Relaxed structures from a DFT study of an O vacancy near the interface of nitrided SiO2 on Si(001)

They can include metastable forms and reference structures, such as a clean host or a free molecule. Learned potentials proposed many of the starting structures, and made any amorphous part.

A reaction's end (H7N9O78Si169), relaxed in r2SCAN:
263
Lattice="12.1738 0 0 0 12.1738 0 0.1774 0.0424 29.7856" pbc="T T T"
O 0.75 5.766 0.136
O 4.862 9.859 0.164
O 7.219 2.589 0.299
Si 10.697 11.724 0.328
Si 1.615 0.288 0.367
Si 8.767 3.05 0.546
O 1.294 3.406 0.638
Si 4.036 5.385 0.556
Si 10.775 7.882 0.604
Si 6.363 10.376 0.6
Si 5.786 1.912 0.665
Si 8.497 6.987 0.723
Si 3.418 9.282 0.717
Si 0.08 6.341 1.563
Si 9.794 1.264 1.731
Si 1.413 2.21 1.749
Si 10.94 9.881 1.812
Si 4.858 3.664 1.904
Si 8.615 4.961 1.889
Si 3.758 7.296 1.876
Si 7.349 8.645 1.887
Si 6.106 0.039 2.006
Si 2.418 10.937 1.967
Si 11.641 1.849 3.103
Si 10.56 5.445 3.096
Si 1.841 6.763 3.128
Si 8.028 0.625 3.22
Si 6.739 4.329 3.202
Si 5.56 7.928 3.24
Si 9.159 9.29 3.243
Si 3.079 2.975 3.253
Si 0.592 10.311 3.25
Si 4.239 11.647 3.302
Si 0.03 0.035 4.536
Si 7.377 2.482 4.541
Si 11.053 3.656 4.529
Si 2.431 4.891 4.49
Si 9.852 7.336 4.451
Si 6.148 6.116 4.603
Si 1.249 8.514 4.592
Si 4.897 9.767 4.574
Si 3.698 1.252 4.693
Si 8.574 11.033 4.663
Si 9.203 3.092 5.899
Si 0.66 4.289 5.918
Si 4.269 5.5 5.887
Si 8.023 6.734 5.879
Si 11.597 7.93 5.926
Si 3.083 9.144 5.935
Si 6.719 10.39 5.95
Si 1.831 0.632 5.959
Si 5.569 1.87 5.957
Si 10.421 11.624 5.968
Si 6.132 0.035 7.318
Si 9.795 1.283 7.297
Si 1.257 2.482 7.299
Si 4.913 3.703 7.285
Si 8.596 4.92 7.275
Si 12.215 6.113 7.286
Si 3.688 7.311 7.286
Si 7.37 8.547 7.27
Si 11.014 9.766 7.296
Si 2.462 10.969 7.293
Si 6.746 4.327 8.636
Si 5.531 7.925 8.632
Si 4.286 11.595 8.649
Si 7.971 0.651 8.652
Si 11.613 1.887 8.664
Si 3.087 3.088 8.654
Si 10.404 5.529 8.66
Si 1.863 6.721 8.66
Si 9.179 9.169 8.653
Si 0.66 10.354 8.671
Si 12.228 0.036 9.991
Si 3.674 1.252 9.999
Si 7.353 2.487 9.989
Si 11.026 3.719 10.019
Si 2.496 4.917 10.039
Si 6.143 6.133 10.04
Si 9.783 7.35 10.034
Si 1.249 8.528 10.048
Si 4.884 9.749 9.992
Si 8.573 10.997 10.011
Si 5.503 1.88 11.324
Si 9.19 3.109 11.338
Si 6.713 10.375 11.323
Si 1.862 0.635 11.377
Si 0.673 4.305 11.402
Si 4.312 5.559 11.423
Si 7.97 6.734 11.413
Si 11.592 7.947 11.426
Si 3.07 9.142 11.408
Si 10.418 11.606 11.354
Si 6.07 0.029 12.643
Si 9.842 1.294 12.662
Si 1.301 2.467 12.744
Si 4.944 3.698 12.72
Si 7.318 8.584 12.726
Si 8.591 4.882 12.764
Si 12.207 6.108 12.785
Si 3.688 7.371 12.848
Si 10.989 9.808 12.766
Si 2.419 10.97 12.751
Si 7.948 0.678 13.864
Si 11.655 1.859 14.1
Si 3.145 3.089 14.088
Si 6.764 4.258 14.11
Si 9.126 9.222 14.073
Si 4.261 11.581 14.052
Si 10.416 5.419 14.168
Si 1.81 6.744 14.189
Si 5.556 8.009 14.187
Si 0.607 10.404 14.191
Si 9.746 7.336 15.336
Si 8.513 11.151 15.318
Si 3.75 1.242 15.41
Si 7.402 2.374 15.369
Si 2.456 4.856 15.48
Si 6.163 6.072 15.457
Si 12.189 0.078 15.563
Si 11.086 3.598 15.597
Si 1.156 8.582 15.592
Si 4.946 9.9 15.561
Si 5.755 1.294 16.646
H 11.862 5.841 16.615
H 0.372 6.164 16.6
Si 9.359 2.419 16.684
Si 4.192 5.84 16.696
Si 7.911 6.984 16.706
Si 6.607 11.228 16.715
Si 10.106 12.181 16.714
Si 1.879 0.912 16.789
Si 11.292 8.223 16.816
Si 3.172 8.899 16.809
H 10.711 9.587 16.876
Si 0.888 3.895 17.014
O 3.698 7.366 17.015
O 7.222 8.491 17.016
O 1.429 2.371 17.405
H 5.582 1.858 18.011
O 2.36 12.115 18.024
O 8.973 3.206 18.114
O 4.346 5.19 18.187
N 9.955 11.336 18.262
O 0.418 10.47 18.372
N 7.169 10.785 18.376
Si 7.023 9.08 18.53
N 3.001 9.462 18.462
Si 1.956 10.77 18.835
Si 8.397 6.662 18.997
O 5.558 8.682 19.049
Si 11.184 7.429 19.109
Si 8.465 11.641 19.116
Si 0.841 5.012 19.181
Si 11.202 10.545 19.204
O 8.172 1.065 19.306
O 0.431 6.611 19.266
O 8.13 8.255 19.408
Si 8.35 2.669 19.513
O 7.141 5.806 19.531
N 9.952 6.173 19.603
Si 4.055 8.695 19.619
Si 3.802 5.556 19.677
O 6.879 3.257 19.906
O 2.324 4.893 19.86
O 3.667 7.152 19.942
O 11.855 4.247 20.043
N 11.02 8.947 20.027
O 1.954 10.997 20.434
O 11.346 11.654 20.399
Si 6.521 4.713 20.539
Si 10.395 4.741 20.593
O 8.762 11.11 20.625
O 4.917 4.901 20.665
N 9.392 3.265 20.774
O 4.038 9.579 20.985
Si 10.094 11.627 21.432
Si 2.921 10.55 21.652
Si 10.769 8.952 21.768
O 7.319 4.982 21.929
O 9.832 0.857 22.094
O 10.611 5.285 22.126
O 9.46 8.129 22.241
Si 9.319 2.369 22.289
O 3.486 11.92 22.293
O 10.502 10.433 22.416
O 12.077 8.427 22.573
O 2.181 9.695 22.792
O 7.856 2.221 23.014
O 5.85 0.497 23.071
O 10.395 2.989 23.306
Si 7.041 5.639 23.378
Si 11.024 4.463 23.465
O 5.443 5.541 23.469
O 7.446 7.2 23.535
Si 4.314 0.302 23.552
O 0.453 4.39 23.591
Si 0.956 9.078 23.623
Si 8.759 8.147 23.716
Si 6.994 1.216 23.971
O 2.897 5.248 24.02
O 3.857 1.754 24.15
O 8.402 9.635 24.285
O 7.784 4.764 24.524
O 7.928 0.06 24.553
Si 4.376 5.427 24.645
O 1.434 7.887 24.603
O 0.361 10.242 24.562
Si 1.577 4.625 24.715
H 9.668 7.525 24.672
O 4.168 11.38 24.737
O 10.371 5.056 24.818
Si 8.739 10.981 25.142
O 10.295 11.435 25.076
O 6.194 1.945 25.222
Si 4.635 2.445 25.428
O 1.899 3.284 25.548
O 4.672 4.067 25.477
O 4.523 6.774 25.526
Si 9 4.647 25.595
Si 11.668 10.908 25.735
O 1.058 5.625 25.852
O 5.37 9.377 25.897
Si 0.893 7.202 25.966
Si 4.36 10.635 26.142
O 9.099 3.157 26.226
O 11.5 7.442 26.238
Si 5.274 7.852 26.477
O 0.359 12.053 26.475
O 2.977 9.977 26.701
O 8.364 10.759 26.698
O 8.762 5.671 26.802
O 6.753 7.346 26.805
N 3.786 2.036 26.895
O 11.268 9.886 26.916
Si 2.303 2.925 27.076
O 1.714 7.738 27.238
O 9.219 8.209 27.27
Si 10.818 8.409 27.332
O 4.847 11.731 27.251
O 10.809 1.495 27.472
Si 8.17 7 27.476
Si 9.407 2.277 27.563
H 7.275 1.359 27.743
O 1.166 2.014 27.732
Si 2.87 8.72 27.733
Si 12.251 0.84 27.753
N 8.24 1.059 27.816
O 4.308 7.954 27.778
Si 4.213 0.836 28.047
O 2.348 4.241 28.05
Si 8.441 11.56 28.106
O 9.532 3.319 28.819
O 11.358 8.096 28.808
O 9.858 11.34 28.889
O 2.949 0.41 28.971
O 5.351 1.468 29.01
O 7.967 6.749 29.046
O 7.29 10.878 29.018
H 5.122 5.626 29.182
O 2.558 9.186 29.235
N 0.213 0.104 29.338
Si 2.096 4.699 29.605

A reaction's end (H7N9O78Si169), relaxed in r2SCAN:
263
Lattice="12.1738 0 0 0 12.1738 0 0.1774 0.0424 29.7856" pbc="T T T"
O 0.741 5.758 0.138
O 4.873 9.847 0.164
O 7.222 2.584 0.317
Si 10.705 11.72 0.329
Si 1.628 0.282 0.372
Si 8.769 3.046 0.569
O 1.288 3.398 0.64
Si 4.032 5.374 0.559
Si 10.775 7.876 0.599
Si 6.369 10.37 0.605
Si 5.789 1.907 0.678
Si 8.494 6.99 0.725
Si 3.424 9.275 0.709
Si 0.07 6.328 1.565
Si 9.793 1.249 1.737
Si 1.412 2.2 1.751
Si 10.938 9.872 1.809
Si 4.849 3.653 1.907
Si 8.604 4.961 1.892
Si 3.751 7.287 1.87
Si 7.347 8.638 1.896
Si 6.102 0.028 2.011
Si 2.418 10.921 1.965
Si 11.64 1.829 3.106
Si 10.551 5.43 3.097
Si 1.834 6.746 3.124
Si 8.025 0.604 3.222
Si 6.73 4.311 3.2
Si 5.552 7.91 3.236
Si 9.159 9.274 3.245
Si 0.589 10.293 3.246
Si 3.073 2.96 3.255
Si 4.234 11.628 3.302
Si 9.842 7.314 4.449
Si 12.196 0.012 4.537
Si 7.365 2.459 4.537
Si 11.039 3.633 4.527
Si 2.414 4.871 4.487
Si 6.129 6.091 4.595
Si 1.236 8.493 4.586
Si 4.886 9.744 4.569
Si 3.684 1.23 4.691
Si 8.566 11.011 4.664
Si 9.189 3.06 5.897
Si 0.644 4.263 5.915
Si 4.251 5.474 5.88
Si 8.005 6.699 5.864
Si 11.586 7.903 5.922
Si 3.071 9.119 5.926
Si 6.708 10.359 5.941
Si 1.821 0.605 5.961
Si 5.556 1.841 5.951
Si 10.412 11.596 5.968
Si 7.345 8.502 7.249
Si 9.774 1.247 7.299
Si 1.235 2.452 7.298
Si 4.889 3.672 7.274
Si 8.572 4.887 7.265
Si 12.194 6.083 7.281
Si 3.664 7.284 7.275
Si 10.998 9.732 7.292
Si 2.454 10.937 7.29
Si 6.116 12.173 7.309
Si 3.068 3.05 8.648
Si 6.718 4.292 8.623
Si 10.379 5.492 8.648
Si 5.505 7.891 8.616
Si 9.151 9.111 8.625
Si 4.281 11.553 8.649
Si 7.946 0.604 8.651
Si 11.59 1.848 8.664
Si 1.845 6.687 8.65
Si 0.65 10.316 8.661
Si 3.658 1.209 9.988
Si 7.313 2.449 9.973
Si 10.991 3.683 10.009
Si 2.474 4.88 10.028
Si 6.105 6.099 10.02
Si 9.753 7.305 10.023
Si 1.234 8.49 10.039
Si 4.869 9.701 9.998
Si 8.526 10.916 9.983
Si 12.206 12.161 9.981
Si 5.474 1.843 11.328
Si 9.143 3.073 11.317
Si 6.693 10.308 11.349
Si 10.375 11.5 11.295
Si 1.851 0.58 11.36
Si 0.648 4.262 11.379
Si 4.286 5.519 11.417
Si 7.922 6.701 11.39
Si 11.572 7.898 11.402
Si 3.054 9.091 11.408
Si 9.764 1.184 12.546
Si 6.032 12.154 12.64
Si 1.28 2.417 12.704
Si 4.91 3.666 12.726
Si 8.515 4.857 12.735
Si 2.392 10.914 12.748
Si 12.192 6.067 12.759
Si 7.299 8.511 12.772
Si 10.959 9.736 12.756
Si 3.671 7.321 12.857
Si 7.916 0.63 13.841
Si 11.585 1.69 13.916
Si 3.099 3.07 14.085
Si 6.712 4.243 14.139
Si 10.359 5.4 14.081
Si 9.133 9.138 14.111
Si 4.224 11.537 14.055
Si 1.789 6.696 14.188
Si 5.523 7.939 14.237
Si 0.581 10.313 14.181
Si 10.912 3.432 15.265
Si 8.494 11.104 15.292
Si 3.696 1.214 15.392
Si 7.346 2.329 15.351
Si 9.777 7.245 15.403
Si 2.382 4.823 15.51
Si 12.146 12.179 15.491
Si 6.087 6.008 15.572
Si 1.169 8.511 15.611
Si 4.929 9.865 15.573
Si 5.697 1.269 16.624
Si 9.319 2.373 16.617
Si 0.594 3.731 16.607
Si 1.797 0.89 16.726
Si 7.903 6.957 16.739
Si 6.593 11.227 16.689
Si 10.085 12.158 16.662
Si 3.17 8.879 16.845
Si 4.083 5.782 16.861
Si 11.385 8.049 16.91
O 7.259 8.494 17.01
H 10.782 9.411 16.963
O 3.677 7.346 17.101
O 1.238 2.346 17.263
H 12.076 4.456 17.683
H 5.556 1.835 17.993
O 2.3 12.152 18
O 9.069 3.224 18.05
N 9.96 11.356 18.229
N 7.192 10.831 18.345
O 4.149 5.178 18.386
H 1.472 5.422 18.352
O 0.413 10.472 18.395
Si 7.068 9.127 18.509
N 3.01 9.5 18.483
Si 1.947 10.806 18.837
Si 8.45 6.721 19.025
O 5.594 8.771 19.027
Si 8.479 11.696 19.085
Si 11.192 10.612 19.207
O 8.226 1.13 19.268
Si 11.226 7.522 19.297
O 8.175 8.32 19.399
Si 8.453 2.73 19.472
O 7.193 5.896 19.596
Si 4.114 8.8 19.644
Si 1.053 5.45 19.75
N 9.995 6.244 19.666
O 6.992 3.334 19.888
Si 3.877 5.652 19.927
O 0.441 6.954 19.956
O 3.805 7.265 20.054
N 10.942 9.076 20.064
O 12.001 4.448 20.157
O 1.964 11.069 20.431
O 11.334 11.747 20.379
O 2.445 5.137 20.523
Si 6.647 4.76 20.59
Si 10.473 4.827 20.643
O 8.756 11.191 20.607
N 9.492 3.328 20.748
O 5.061 4.959 20.782
O 4.099 9.727 20.979
Si 10.085 11.712 21.416
Si 2.935 10.637 21.652
Si 10.741 9.062 21.801
O 7.455 5.006 21.977
O 9.837 0.938 22.082
O 10.615 5.349 22.192
Si 9.341 2.448 22.282
O 9.45 8.21 22.266
O 3.472 12.008 22.314
O 10.477 10.543 22.434
O 12.056 8.531 22.583
O 2.202 9.739 22.767
O 7.869 2.288 22.997
O 5.867 0.555 23.069
O 10.401 3.044 23.327
Si 7.109 5.653 23.418
Si 11.054 4.505 23.507
O 5.514 5.503 23.49
Si 4.334 0.361 23.561
O 0.485 4.415 23.591
O 7.464 7.227 23.575
Si 0.973 9.142 23.612
Si 8.763 8.194 23.744
Si 7.02 1.274 23.963
O 2.949 5.244 24.008
O 3.884 1.807 24.172
O 8.397 9.681 24.303
O 7.962 0.118 24.54
O 7.847 4.793 24.572
Si 4.42 5.439 24.646
O 1.439 7.932 24.577
O 0.4 10.308 24.562
Si 1.62 4.642 24.708
H 9.689 7.577 24.688
O 4.203 11.421 24.732
O 10.433 5.075 24.884
Si 8.749 11.029 25.147
O 10.311 11.462 25.099
O 6.226 1.992 25.226
Si 4.666 2.482 25.454
O 4.694 4.105 25.528
O 4.557 6.816 25.483
O 1.914 3.303 25.555
Si 9.055 4.667 25.646
Si 11.69 10.935 25.744
O 1.115 5.663 25.831
Si 0.916 7.235 25.942
O 5.405 9.408 25.884
Si 4.392 10.664 26.131
O 11.522 7.451 26.232
O 9.133 3.17 26.257
Si 5.306 7.879 26.451
O 0.379 12.074 26.49
O 3.009 10.002 26.684
O 8.358 10.797 26.697
O 6.782 7.36 26.778
N 3.803 2.055 26.91
O 8.804 5.686 26.854
O 11.302 9.893 26.912
Si 2.316 2.94 27.082
O 1.733 7.775 27.212
O 9.24 8.233 27.271
Si 10.843 8.418 27.329
O 4.871 11.75 27.25
O 10.824 1.502 27.5
Si 8.188 7.027 27.482
Si 9.425 2.286 27.592
O 1.183 2.025 27.745
O 4.334 7.969 27.75
Si 2.899 8.742 27.71
Si 12.268 0.853 27.771
N 8.252 1.074 27.845
H 7.288 1.38 27.788
Si 4.226 0.844 28.053
O 2.348 4.255 28.054
Si 8.449 11.572 28.117
O 9.546 3.326 28.848
O 11.372 8.095 28.808
O 9.872 11.337 28.885
O 2.962 0.408 28.974
O 5.364 1.468 29.018
O 7.948 6.793 29.05
O 7.303 10.879 29.028
H 5.114 5.614 29.181
O 2.58 9.194 29.216
N 0.225 0.103 29.348
Si 2.091 4.695 29.612

A reaction's end (H7N9O78Si169), relaxed in r2SCAN:
263
Lattice="12.1738 0 0 0 12.1738 0 0.1774 0.0424 29.7856" pbc="T T T"
O 0.751 5.767 0.138
O 4.859 9.857 0.165
O 7.218 2.588 0.3
Si 10.695 11.724 0.332
Si 1.611 0.287 0.37
Si 8.766 3.05 0.546
O 1.296 3.407 0.64
Si 4.037 5.386 0.557
Si 10.774 7.881 0.605
Si 6.359 10.374 0.604
Si 5.785 1.91 0.666
Si 8.496 6.985 0.723
Si 3.415 9.28 0.721
Si 0.081 6.342 1.565
Si 9.794 1.266 1.733
Si 1.413 2.21 1.751
Si 10.941 9.88 1.813
Si 4.859 3.665 1.904
Si 8.616 4.961 1.89
Si 3.76 7.296 1.879
Si 7.349 8.644 1.888
Si 6.106 0.039 2.008
Si 2.417 10.937 1.969
Si 11.642 1.852 3.104
Si 10.561 5.447 3.098
Si 1.842 6.765 3.13
Si 8.029 0.627 3.221
Si 6.74 4.33 3.203
Si 5.562 7.929 3.243
Si 9.159 9.291 3.244
Si 3.081 2.977 3.254
Si 0.592 10.312 3.252
Si 4.24 11.648 3.303
Si 0.033 0.038 4.537
Si 7.38 2.485 4.542
Si 11.057 3.659 4.53
Si 2.434 4.893 4.491
Si 9.856 7.339 4.452
Si 6.152 6.118 4.605
Si 1.252 8.517 4.594
Si 4.9 9.769 4.576
Si 3.702 1.254 4.694
Si 8.577 11.036 4.664
Si 9.207 3.096 5.899
Si 0.664 4.293 5.919
Si 4.272 5.503 5.888
Si 8.027 6.74 5.88
Si 11.6 7.935 5.928
Si 3.087 9.148 5.937
Si 1.835 0.635 5.959
Si 5.573 1.873 5.959
Si 6.721 10.395 5.951
Si 10.425 11.628 5.969
Si 6.137 0.039 7.321
Si 9.8 1.288 7.298
Si 1.263 2.486 7.298
Si 4.918 3.707 7.286
Si 8.603 4.927 7.274
Si 0.048 6.118 7.286
Si 3.694 7.316 7.288
Si 7.376 8.553 7.271
Si 11.02 9.772 7.298
Si 2.468 10.973 7.296
Si 6.753 4.335 8.633
Si 5.537 7.932 8.633
Si 7.977 0.656 8.653
Si 11.62 1.891 8.662
Si 3.092 3.093 8.655
Si 10.412 5.536 8.66
Si 1.869 6.728 8.661
Si 9.185 9.178 8.654
Si 0.667 10.362 8.674
Si 4.291 11.6 8.653
Si 0.062 0.044 9.996
Si 3.678 1.258 10.001
Si 7.36 2.497 9.983
Si 11.037 3.724 10.015
Si 2.504 4.923 10.039
Si 6.152 6.14 10.039
Si 9.793 7.358 10.032
Si 1.258 8.536 10.05
Si 4.894 9.755 9.997
Si 8.584 11.007 10.016
Si 5.51 1.894 11.318
Si 9.202 3.112 11.329
Si 6.725 10.382 11.328
Si 1.866 0.647 11.386
Si 0.682 4.313 11.402
Si 4.32 5.567 11.421
Si 7.981 6.741 11.409
Si 11.6 7.958 11.425
Si 3.079 9.152 11.411
Si 10.43 11.613 11.363
Si 6.082 0.048 12.636
Si 9.855 1.307 12.665
Si 4.95 3.707 12.719
Si 8.609 4.884 12.75
Si 7.339 8.59 12.729
Si 1.309 2.483 12.756
Si 12.214 6.117 12.779
Si 3.699 7.378 12.847
Si 11.005 9.814 12.775
Si 2.426 10.981 12.756
Si 7.962 0.683 13.861
Si 4.269 11.622 14.041
Si 11.658 1.886 14.113
Si 3.151 3.118 14.103
Si 6.786 4.25 14.089
Si 9.15 9.219 14.088
Si 10.423 5.431 14.161
Si 1.812 6.757 14.182
Si 5.573 8.018 14.179
Si 0.622 10.406 14.207
Si 8.531 11.157 15.316
Si 3.749 1.268 15.425
Si 7.413 2.377 15.367
Si 6.192 6.062 15.425
Si 9.764 7.323 15.352
Si 2.461 4.895 15.496
Si 4.973 9.94 15.523
Si 12.194 0.093 15.564
Si 11.081 3.636 15.611
Si 1.185 8.575 15.603
Si 5.766 1.3 16.646
Si 9.362 2.431 16.692
Si 4.239 5.878 16.68
Si 7.914 6.976 16.702
Si 6.624 11.234 16.708
Si 10.116 12.186 16.717
Si 1.864 0.949 16.799
Si 11.348 8.114 16.847
Si 3.235 8.933 16.784
H 10.74 9.468 16.943
Si 0.866 3.947 17.011
O 3.933 7.463 16.957
O 7.209 8.476 17.014
H 1.778 6.518 17.319
O 1.402 2.413 17.402
H 1.706 6.964 17.909
H 5.604 1.863 18.013
O 2.332 12.137 18.032
O 8.958 3.204 18.125
O 4.323 5.218 18.173
N 9.957 11.32 18.255
N 3.018 9.474 18.444
O 0.417 10.447 18.379
N 7.171 10.772 18.366
Si 7.022 9.068 18.527
Si 1.953 10.773 18.826
Si 8.372 6.637 18.991
O 5.567 8.683 19.082
Si 8.464 11.627 19.107
Si 0.802 5.002 19.233
Si 11.153 7.387 19.171
Si 11.197 10.523 19.204
O 8.163 1.051 19.297
O 8.128 8.234 19.399
Si 8.328 2.654 19.517
O 7.102 5.794 19.512
O 0.366 6.578 19.501
N 9.911 6.137 19.618
Si 4.054 8.698 19.615
Si 3.779 5.556 19.666
O 6.855 3.244 19.905
O 2.309 4.875 19.858
O 3.633 7.155 19.917
O 11.819 4.174 20.04
N 10.991 8.933 20.035
O 1.954 10.993 20.426
O 11.339 11.631 20.402
Si 6.495 4.704 20.53
Si 10.37 4.705 20.6
O 8.754 11.097 20.618
O 4.891 4.897 20.654
N 9.362 3.241 20.786
O 4.025 9.57 20.988
Si 10.084 11.612 21.431
Si 2.91 10.545 21.651
Si 10.752 8.942 21.778
O 7.299 4.981 21.916
O 9.82 0.839 22.097
O 10.603 5.26 22.126
Si 9.303 2.348 22.298
O 9.449 8.113 22.253
O 3.474 11.915 22.295
O 10.482 10.422 22.423
O 12.062 8.421 22.581
O 2.166 9.691 22.788
O 7.841 2.204 23.025
O 5.836 0.481 23.08
O 10.382 2.97 23.312
Si 7.027 5.63 23.371
Si 11.015 4.443 23.468
O 5.43 5.524 23.466
O 7.425 7.193 23.534
Si 4.298 0.293 23.557
O 0.444 4.372 23.593
Si 0.946 9.074 23.626
Si 8.743 8.13 23.725
Si 6.98 1.2 23.981
O 2.888 5.24 24.023
O 3.847 1.748 24.153
O 8.396 9.62 24.297
O 7.778 4.755 24.512
O 7.914 0.043 24.561
Si 4.367 5.418 24.646
O 1.43 7.886 24.606
O 0.354 10.241 24.565
Si 1.567 4.615 24.717
H 9.643 7.499 24.683
O 4.145 11.373 24.742
O 10.364 5.042 24.818
Si 8.732 10.968 25.149
O 10.286 11.429 25.08
O 6.183 1.932 25.23
Si 4.625 2.437 25.432
O 4.665 4.06 25.48
O 4.521 6.767 25.524
O 1.892 3.277 25.553
Si 8.989 4.639 25.59
Si 11.661 10.905 25.739
O 1.047 5.62 25.85
O 5.358 9.372 25.897
Si 0.887 7.197 25.966
Si 4.347 10.63 26.146
O 9.086 3.15 26.224
O 11.494 7.439 26.236
Si 5.267 7.847 26.476
O 0.352 12.051 26.478
O 2.967 9.972 26.71
O 8.361 10.75 26.706
O 8.746 5.664 26.796
O 6.747 7.347 26.808
N 3.778 2.031 26.9
O 11.263 9.883 26.919
Si 2.297 2.922 27.082
O 1.706 7.729 27.24
O 9.216 8.201 27.271
Si 10.814 8.405 27.333
O 4.84 11.726 27.252
O 10.803 1.493 27.472
Si 8.164 6.994 27.476
Si 9.4 2.273 27.562
H 7.269 1.352 27.741
O 1.159 2.012 27.739
Si 2.862 8.711 27.737
Si 12.245 0.839 27.756
N 8.235 1.055 27.817
O 4.3 7.944 27.778
Si 4.209 0.831 28.05
O 2.345 4.24 28.051
Si 8.438 11.556 28.111
O 9.527 3.317 28.817
O 11.355 8.091 28.809
O 9.855 11.339 28.895
O 2.945 0.406 28.974
O 5.347 1.464 29.012
O 7.966 6.742 29.047
O 7.285 10.877 29.022
H 5.124 5.628 29.184
O 2.554 9.175 29.241
N 0.209 0.103 29.341
Si 2.097 4.7 29.607
